Relaxed structures: Cmcm Pd3S(001) on Pm-3m PrHg(110)

2 cells of Pd3S(001) on 2 of PrHg(110), with [010] along [1-10]; the film is strained by +3.9% and +1.0% in the plane and −5.1% along its normal. The learned potential PET-MAD placed the film on the substrate, for up to three pairs of terminations. DFT then relaxed up to 6 Å on each side of the interface, with the rest of the substrate held and the rest of the film rigid, and the same atoms of each slab alone.

The interface (10 Hg, 24 Pd, 10 Pr and 8 S atoms), relaxed in r2SCAN+rVV10:
52
Lattice="0 5.4096 0 -7.6502 0 0 0 0 38.4" pbc="T T F"
Pr -3.828 5.393 7.393
Pr -0.003 5.393 7.393
Hg -5.741 2.689 7.583
Hg -1.915 2.689 7.583
Hg -5.73 0.001 10.068
Hg -1.905 0.001 10.068
Pr -7.648 2.701 10.308
Pr -3.823 2.701 10.308
Pr -3.825 0 13.024
Pr 0 0 13.024
Hg -5.738 2.705 13.024
Hg -1.913 2.705 13.024
Hg -1.911 0.143 15.557
Pr -4.027 2.684 15.635
Hg -5.921 0.003 15.703
Pr -0.254 2.805 16.22
Hg -2.541 4.236 18.039
Hg -5.453 2.982 18.255
Pr -6.853 0.293 19.029
Pd -0.405 3.017 19.387
Pr -2.819 1.532 19.643
Pd -4.37 4.567 20.227
S -0.669 0.053 21.459
S -4.513 2.683 21.73
Pd -6.76 3.636 21.669
Pd -5.978 0.908 21.798
Pd -2.124 3.646 21.788
Pd -3.102 0.904 22.328
Pd -0.637 1.703 23.153
Pd -4.582 4.305 23.34
S -4.552 0.656 24.831
Pd -6.087 2.447 24.792
Pd -2.98 2.458 24.78
S -0.701 3.339 24.751
Pd -6.885 5.164 24.753
Pd -2.193 5.151 24.783
Pd -0.72 1.602 26.277
Pd -4.545 4.307 26.277
S -4.543 2.557 27.748
S -0.717 5.261 27.748
Pd -6.051 0.801 27.765
Pd -3.04 0.799 27.76
Pd -6.865 3.504 27.76
Pd -2.225 3.506 27.765
Pd -0.718 1.554 29.271
Pd -4.543 4.258 29.271
Pd -6.012 2.214 30.52
Pd -3.069 2.216 30.518
Pd -6.894 4.921 30.518
Pd -2.187 4.919 30.52
S -4.539 0.478 30.889
S -0.714 3.183 30.889

The strained slab of Cmcm Pd3S(001) alone (24 Pd and 8 S atoms), relaxed in r2SCAN+rVV10:
32
Lattice="0 5.4096 0 -7.6502 0 0 0 0 24" pbc="T T F"
Pd -0.088 1.991 6.863
Pd -5.82 4.706 6.863
S -1.248 0.138 7.535
S -4.662 2.846 7.531
Pd -3.433 0.821 7.779
Pd -2.476 3.525 7.779
Pd -7.586 4.099 8.749
Pd -5.971 1.4 8.752
Pd -1.166 1.569 9.385
Pd -4.747 4.274 9.383
S -4.88 0.71 10.875
S -1.035 3.416 10.875
Pd -3.362 2.481 10.991
Pd -2.554 5.186 10.991
Pd -6.412 2.645 11.119
Pd -7.154 5.35 11.116
Pd -1.046 1.747 12.48
Pd -4.871 4.452 12.48
Pd -6.376 0.946 13.968
Pd -3.366 0.944 13.963
S -4.868 2.702 13.951
Pd -7.191 3.649 13.963
Pd -2.551 3.651 13.968
S -1.043 5.406 13.951
Pd -1.044 1.698 15.474
Pd -4.869 4.403 15.474
Pd -6.337 2.359 16.723
Pd -3.394 2.361 16.721
Pd -7.219 5.066 16.721
Pd -2.512 5.064 16.723
S -4.865 0.623 17.093
S -1.04 3.328 17.093

The interface (10 Hg, 24 Pd, 10 Pr and 8 S atoms), relaxed in r2SCAN+rVV10:
52
Lattice="0 5.4096 0 -7.6502 0 0 0 0 38.4" pbc="T T F"
Pr -3.828 5.393 7.229
Pr -0.003 5.393 7.229
Hg -5.741 2.689 7.418
Hg -1.915 2.689 7.418
Hg -5.73 0.001 9.903
Hg -1.905 0.001 9.903
Pr -7.648 2.701 10.143
Pr -3.823 2.701 10.143
Pr -3.825 0 12.859
Pr 0 0 12.859
Hg -5.738 2.705 12.859
Hg -1.913 2.705 12.859
Pr -7.641 2.627 15.522
Pr -3.817 2.605 15.622
Hg -5.605 5.309 15.603
Hg -2.029 5.309 15.598
Hg -5.853 2.61 18.12
Hg -1.781 2.609 18.119
Pr -7.643 5.298 18.241
Pr -3.817 5.255 18.711
S -3.814 3.233 20.614
Pd -5.37 1.44 20.681
Pd -2.258 1.44 20.681
Pd -6.143 4.128 20.717
Pd -1.486 4.127 20.717
S -7.64 0.553 20.825
Pd -3.814 4.988 22.158
Pd -7.639 2.319 22.272
Pd -6.092 0.426 23.718
Pd -1.534 0.426 23.717
S -3.813 1.313 23.687
Pd -5.315 3.135 23.72
Pd -2.311 3.135 23.72
S -7.638 4.05 23.758
Pd -7.637 2.295 25.218
Pd -3.812 5 25.218
S -7.637 0.552 26.707
Pd -5.326 1.504 26.684
Pd -2.301 1.502 26.682
S -3.812 3.257 26.707
Pd -6.126 4.207 26.682
Pd -1.501 4.209 26.684
Pd -7.638 2.3 28.19
Pd -3.813 5.004 28.19
Pd -6.122 0.311 29.621
Pd -1.499 0.303 29.618
Pd -5.324 3.008 29.618
Pd -2.297 3.015 29.621
S -3.803 1.299 29.811
S -7.628 4.004 29.811
Pd -7.639 2.115 31.003
Pd -3.814 4.82 31.003

The strained slab of Cmcm Pd3S(001) alone (24 Pd and 8 S atoms), relaxed in r2SCAN+rVV10:
32
Lattice="0 5.4096 0 -7.6502 0 0 0 0 24" pbc="T T F"
S -7.626 0.718 6.735
S -3.797 3.422 6.736
Pd -5.273 1.7 7.173
Pd -2.325 1.695 7.169
Pd -6.152 4.404 7.173
Pd -1.449 4.401 7.17
Pd -7.625 2.321 8.398
Pd -3.8 5.026 8.398
Pd -6.12 0.392 9.877
Pd -1.48 0.391 9.877
Pd -5.305 3.096 9.877
Pd -2.295 3.096 9.877
S -3.8 1.29 9.953
S -7.625 3.995 9.953
Pd -7.626 2.236 11.417
Pd -3.801 4.941 11.417
S -7.626 0.493 12.906
Pd -5.315 1.445 12.884
Pd -2.289 1.444 12.881
S -3.8 3.198 12.906
Pd -6.115 4.149 12.881
Pd -1.49 4.15 12.884
Pd -7.626 2.241 14.389
Pd -3.801 4.946 14.389
Pd -1.488 0.245 15.817
Pd -6.111 0.252 15.82
Pd -5.313 2.95 15.817
Pd -2.285 2.957 15.82
S -3.792 1.241 16.011
S -7.617 3.945 16.011
Pd -7.628 2.057 17.202
Pd -3.803 4.761 17.202
